Relaxed structures: P63/mmc InSe(0001) on P-3m1 La2O3(01-11)

4 cells of InSe(0001) on 2 of La2O3(01-11), with [11-20] along [2-1-10]; the film is strained by −0.1% and −2.5% in the plane and +1.0% along its normal. The learned potential PET-MAD placed the film on the substrate, for up to three pairs of terminations. DFT then relaxed up to 6 Å on each side of the interface, with the rest of the substrate held and the rest of the film rigid, and the same atoms of each slab alone.

The interface (24 In, 28 La, 42 O and 24 Se atoms), relaxed in r2SCAN+rVV10:
118
Lattice="3.9241 0 0 0 13.9259 0 0 0 57.6" pbc="T T F"
O 1.96 5.966 6.598
O 3.922 12.929 6.598
La 3.919 4.836 7.183
La 1.957 11.799 7.183
O 1.967 2.831 7.608
O 0.005 9.794 7.608
La 3.922 1.047 7.742
La 1.96 8.01 7.742
O 0 6.905 8.388
O 1.962 13.868 8.388
O 0.001 4.345 9.456
O 1.963 11.308 9.456
La 1.962 3.181 10.079
La 3.924 10.145 10.079
O 3.923 1.306 10.287
O 1.961 8.269 10.287
La 0.001 6.434 10.669
La 1.963 13.397 10.669
O 1.964 5.313 11.312
O 0.002 12.276 11.312
O 1.962 2.653 12.406
O 0 9.616 12.406
La 0 1.525 13.073
La 1.962 8.488 13.073
O 0 6.634 13.334
O 1.962 13.597 13.334
La 1.962 4.781 13.596
La 0 11.744 13.596
O 0 3.653 14.263
O 1.962 10.616 14.263
O 0 0.994 15.372
O 1.962 7.957 15.372
La 0 6.83 16.039
La 1.962 13.793 16.039
O 1.962 4.976 16.3
O 0 11.939 16.3
La 0 3.122 16.562
La 1.962 10.085 16.562
O 1.962 1.995 17.229
O 0 8.957 17.229
O 0 6.298 18.338
O 1.962 13.261 18.338
La 1.962 5.171 19.005
La 0 12.134 19.005
O 0 3.317 19.267
O 1.962 10.28 19.267
La 1.962 1.463 19.528
La 0 8.426 19.528
O 0 0.336 20.195
O 1.962 7.299 20.195
O 1.965 4.59 21.286
O 0.003 11.565 21.296
La 0.004 3.476 21.957
La 1.965 10.445 21.972
O 1.972 1.632 22.345
O 3.923 8.608 22.346
La 1.965 6.732 22.521
La 0.006 13.695 22.534
O 0.003 5.571 23.148
O 1.968 12.532 23.187
O 0.019 2.973 24.253
O 1.958 9.943 24.267
La 1.978 1.864 24.917
La 3.923 8.819 24.921
O 0.018 0.091 25.035
O 1.956 7.053 25.013
La 0.025 5.062 25.42
La 1.956 12.012 25.454
O 1.986 3.949 26.058
O 3.92 10.874 26.077
Se 1.554 2.194 28.537
Se 1.576 9.171 28.502
Se 3.5 12.708 28.611
Se 3.548 5.731 28.66
In 3.516 3.368 29.838
In 3.539 10.362 29.8
In 1.583 6.947 29.906
In 1.546 13.887 29.923
In 3.527 3.382 32.639
In 3.528 10.346 32.618
In 1.568 6.877 32.67
In 1.562 13.829 32.675
Se 1.564 2.207 33.945
Se 3.526 5.688 33.945
Se 1.564 9.17 33.945
Se 3.526 12.651 33.945
Se 3.527 3.397 37.097
Se 1.565 6.878 37.097
Se 3.527 10.36 37.097
Se 1.565 13.841 37.097
In 1.565 2.215 38.395
In 3.527 5.697 38.395
In 1.565 9.178 38.395
In 3.527 12.66 38.395
In 1.565 2.221 41.187
In 3.527 5.702 41.187
In 1.565 9.184 41.187
In 3.527 12.665 41.187
Se 3.528 3.401 42.485
Se 1.566 6.883 42.485
Se 3.528 10.364 42.485
Se 1.566 13.846 42.485
Se 1.563 2.213 45.639
Se 3.525 5.694 45.639
Se 1.563 9.176 45.639
Se 3.525 12.657 45.639
In 3.525 3.394 46.935
In 1.563 6.876 46.935
In 3.525 10.357 46.935
In 1.563 13.839 46.935
In 3.535 3.386 49.725
In 1.573 6.867 49.725
In 3.535 10.349 49.725
In 1.573 13.83 49.725
Se 1.573 2.204 51.023
Se 3.535 5.685 51.023
Se 1.573 9.167 51.023
Se 3.535 12.648 51.023

The strained slab of P63/mmc InSe(0001) alone (24 In and 24 Se atoms), relaxed in r2SCAN+rVV10:
48
Lattice="3.9241 0 0 0 13.9259 0 0 0 35.84" pbc="T T F"
Se 1.589 2.201 6.689
Se 3.551 5.681 6.69
Se 1.59 9.164 6.693
Se 3.552 12.648 6.69
In 3.552 3.379 7.988
In 1.59 6.861 7.989
In 3.552 10.347 7.99
In 1.59 13.828 7.989
In 3.542 3.391 10.777
In 1.58 6.871 10.777
In 3.542 10.354 10.778
In 1.58 13.835 10.778
Se 1.58 2.209 12.073
Se 3.542 5.69 12.073
Se 1.58 9.172 12.073
Se 3.542 12.653 12.073
Se 3.543 3.399 15.225
Se 1.581 6.88 15.225
Se 3.543 10.361 15.225
Se 1.581 13.843 15.225
In 1.581 2.217 16.523
In 3.543 5.698 16.523
In 1.581 9.18 16.523
In 3.543 12.661 16.523
In 1.581 2.223 19.315
In 3.543 5.704 19.315
In 1.581 9.186 19.315
In 3.543 12.667 19.315
Se 3.544 3.403 20.613
Se 1.582 6.884 20.613
Se 3.544 10.366 20.613
Se 1.582 13.847 20.613
Se 1.58 2.215 23.767
Se 3.542 5.696 23.767
Se 1.58 9.178 23.767
Se 3.542 12.659 23.767
In 3.542 3.396 25.063
In 1.579 6.878 25.063
In 3.542 10.359 25.063
In 1.579 13.84 25.063
In 3.551 3.388 27.853
In 1.589 6.869 27.853
In 3.551 10.35 27.853
In 1.589 13.832 27.853
Se 1.589 2.206 29.151
Se 3.551 5.687 29.151
Se 1.589 9.169 29.151
Se 3.551 12.65 29.151
